Relaxed structures: Sn(100) on Al-ended Ta2AlC(0001) (211 MAX structure)

The metal film is strained to fit the substrate, and the learned potential PET-MAD placed it. DFT then relaxed the substrate's upper half and the film's two nearest planes, with the rest of the film rigid.

The substrate's slab alone (24 Al, 24 C and 48 Ta atoms), relaxed in r2SCAN+rVV10:
96
Lattice="-3.0687 5.3151 0 -13.809 -7.9726 0 0 0 33.9059" pbc="T T F"
Ta -13.807 -6.2 5.5
Ta -10.738 -6.2 5.5
Ta -15.341 -3.542 5.5
Ta -12.272 -3.542 5.5
Ta -9.203 -3.542 5.5
Ta -6.135 -3.542 5.5
Ta -10.738 -0.885 5.5
Ta -7.669 -0.885 5.5
Ta -4.6 -0.885 5.5
Ta -1.532 -0.885 5.5
Ta -6.135 1.773 5.5
Ta -3.066 1.773 5.5
C -13.807 -7.972 6.7
C -15.341 -5.314 6.7
C -12.273 -5.314 6.7
C -9.204 -5.314 6.7
C -13.807 -2.657 6.7
C -10.738 -2.657 6.7
C -7.67 -2.657 6.7
C -4.601 -2.657 6.7
C -9.204 0.001 6.7
C -6.135 0.001 6.7
C -3.067 0.001 6.7
C -4.601 2.658 6.7
Ta -12.273 -7.086 7.965
Ta -13.807 -4.429 7.965
Ta -10.739 -4.429 7.965
Ta -7.67 -4.429 7.965
Ta -12.273 -1.771 7.965
Ta -9.204 -1.771 7.965
Ta -6.136 -1.771 7.965
Ta -3.067 -1.771 7.965
Ta -7.67 0.886 7.965
Ta -4.601 0.886 7.965
Ta -1.533 0.886 7.965
Ta -3.067 3.544 7.965
Al -13.809 -6.201 10.207
Al -10.74 -6.201 10.207
Al -15.343 -3.543 10.207
Al -12.275 -3.543 10.207
Al -9.206 -3.543 10.207
Al -6.137 -3.543 10.207
Al -10.74 -0.886 10.207
Al -7.672 -0.886 10.207
Al -4.603 -0.886 10.207
Al -1.534 -0.886 10.207
Al -6.137 1.772 10.207
Al -3.069 1.772 10.207
Ta -13.809 -4.426 12.427
Ta -10.737 -4.429 12.426
Ta -7.673 -4.43 12.422
Ta -15.341 -1.773 12.427
Ta -12.272 -1.771 12.427
Ta -9.207 -1.774 12.423
Ta -6.13 -1.769 12.425
Ta -3.067 -1.769 12.428
Ta -7.666 0.887 12.423
Ta -4.599 0.886 12.428
Ta -1.53 0.888 12.426
Ta -3.064 3.546 12.427
C -15.342 -5.311 13.687
C -12.273 -5.315 13.682
C -16.874 -2.659 13.688
C -13.813 -2.659 13.688
C -10.739 -2.656 13.686
C -7.675 -2.661 13.678
C -4.6 -2.652 13.686
C -12.273 -0.001 13.688
C -9.209 -0.002 13.676
C -6.13 -0.003 13.685
C -3.074 -0.003 13.69
C -4.603 2.656 13.684
Ta -13.808 -6.2 14.933
Ta -12.276 -3.543 14.932
Ta -9.211 -3.547 14.947
Ta -6.139 -3.545 14.922
Ta -13.81 -0.888 14.938
Ta -10.738 -0.884 14.949
Ta -7.674 -0.89 14.924
Ta -6.142 1.767 14.939
Ta -3.067 1.77 14.934
Ta -4.604 4.427 14.933
Ta -15.347 -3.545 14.958
Ta -4.606 -0.888 14.97
Al -7.698 0.875 17.139
Al -1.53 0.883 17.147
Al -12.284 -7.055 17.173
Al -13.773 -4.436 17.165
Al -10.768 -4.433 17.163
Al -7.641 -4.389 17.17
Al -12.283 -1.782 17.164
Al -9.163 -1.764 17.172
Al -6.2 -1.805 17.169
Al -4.588 0.946 17.182
Al -6.085 3.507 17.182
Al -3.117 3.529 17.167

The substrate's slab alone (24 Al, 24 C and 48 Ta atoms), relaxed in r2SCAN+rVV10:
96
Lattice="-3.0687 5.3151 0 -13.809 -7.9726 0 0 0 33.9059" pbc="T T F"
Ta -13.807 -6.2 5.5
Ta -10.738 -6.2 5.5
Ta -15.341 -3.542 5.5
Ta -12.272 -3.542 5.5
Ta -9.203 -3.542 5.5
Ta -6.135 -3.542 5.5
Ta -10.738 -0.885 5.5
Ta -7.669 -0.885 5.5
Ta -4.6 -0.885 5.5
Ta -1.532 -0.885 5.5
Ta -6.135 1.773 5.5
Ta -3.066 1.773 5.5
C -13.807 -7.972 6.7
C -15.341 -5.314 6.7
C -12.273 -5.314 6.7
C -9.204 -5.314 6.7
C -13.807 -2.657 6.7
C -10.738 -2.657 6.7
C -7.67 -2.657 6.7
C -4.601 -2.657 6.7
C -9.204 0.001 6.7
C -6.135 0.001 6.7
C -3.067 0.001 6.7
C -4.601 2.658 6.7
Ta -12.273 -7.086 7.965
Ta -13.807 -4.429 7.965
Ta -10.739 -4.429 7.965
Ta -7.67 -4.429 7.965
Ta -12.273 -1.771 7.965
Ta -9.204 -1.771 7.965
Ta -6.136 -1.771 7.965
Ta -3.067 -1.771 7.965
Ta -7.67 0.886 7.965
Ta -4.601 0.886 7.965
Ta -1.533 0.886 7.965
Ta -3.067 3.544 7.965
Al -13.809 -6.201 10.207
Al -10.74 -6.201 10.207
Al -15.343 -3.543 10.207
Al -12.275 -3.543 10.207
Al -9.206 -3.543 10.207
Al -6.137 -3.543 10.207
Al -10.74 -0.886 10.207
Al -7.672 -0.886 10.207
Al -4.603 -0.886 10.207
Al -1.534 -0.886 10.207
Al -6.137 1.772 10.207
Al -3.069 1.772 10.207
Ta -12.275 -7.087 12.427
Ta -13.809 -4.429 12.427
Ta -10.74 -4.429 12.427
Ta -7.672 -4.429 12.427
Ta -12.275 -1.772 12.427
Ta -9.206 -1.772 12.427
Ta -6.137 -1.772 12.427
Ta -3.069 -1.772 12.427
Ta -7.672 0.886 12.427
Ta -4.603 0.886 12.427
Ta -1.534 0.886 12.427
Ta -3.069 3.543 12.427
C -12.278 -5.317 13.688
C -9.209 -5.317 13.688
C -13.812 -2.659 13.688
C -10.743 -2.659 13.688
C -7.675 -2.659 13.688
C -4.606 -2.659 13.688
C -9.209 -0.002 13.688
C -6.14 -0.002 13.688
C -3.072 -0.002 13.688
C -0.003 -0.002 13.688
C -4.606 2.656 13.688
C -1.537 2.656 13.688
Ta -13.815 -6.204 14.944
Ta -10.746 -6.204 14.944
Ta -15.349 -3.547 14.944
Ta -12.28 -3.547 14.944
Ta -9.212 -3.547 14.944
Ta -6.143 -3.547 14.944
Ta -10.746 -0.889 14.944
Ta -7.677 -0.889 14.944
Ta -4.609 -0.889 14.944
Ta -1.54 -0.889 14.944
Ta -6.143 1.768 14.944
Ta -3.074 1.768 14.944
Al -12.277 -7.088 17.164
Al -13.812 -4.431 17.164
Al -10.743 -4.431 17.164
Al -7.674 -4.431 17.164
Al -12.277 -1.773 17.164
Al -9.209 -1.773 17.164
Al -6.14 -1.773 17.164
Al -3.071 -1.773 17.164
Al -7.674 0.884 17.164
Al -4.606 0.884 17.164
Al -1.537 0.884 17.164
Al -3.071 3.542 17.164

The strained film alone (40 Sn atoms), relaxed in r2SCAN+rVV10:
40
Lattice="-3.0687 5.3151 0 -13.809 -7.9726 0 0 0 33.9059" pbc="T T F"
Sn -13.857 -5.761 19.726
Sn -11.095 -4.166 19.726
Sn -15.23 -3.011 19.727
Sn -8.333 -2.572 19.726
Sn -12.468 -1.417 19.727
Sn -5.571 -0.977 19.726
Sn -9.707 0.178 19.727
Sn -2.809 0.617 19.726
Sn -6.945 1.773 19.727
Sn -4.183 3.367 19.727
Sn -12.488 -4.969 22.365
Sn -9.726 -3.374 22.365
Sn -13.861 -2.218 22.368
Sn -6.965 -1.78 22.365
Sn -11.099 -0.623 22.368
Sn -4.203 -0.185 22.365
Sn -8.337 0.971 22.367
Sn -1.441 1.41 22.365
Sn -5.576 2.566 22.368
Sn -2.814 4.16 22.368
Sn -13.435 -5.518 25.273
Sn -10.673 -3.924 25.273
Sn -15.66 -3.26 25.273
Sn -7.912 -2.329 25.273
Sn -12.898 -1.665 25.273
Sn -5.15 -0.735 25.273
Sn -10.136 -0.071 25.273
Sn -2.388 0.86 25.273
Sn -7.375 1.524 25.273
Sn -4.613 3.119 25.273
Sn -12.745 -5.12 28.207
Sn -9.983 -3.525 28.207
Sn -13.589 -2.064 28.207
Sn -7.221 -1.931 28.207
Sn -10.827 -0.469 28.207
Sn -4.459 -0.336 28.207
Sn -8.065 1.125 28.207
Sn -1.698 1.258 28.207
Sn -5.303 2.72 28.207
Sn -2.541 4.314 28.207
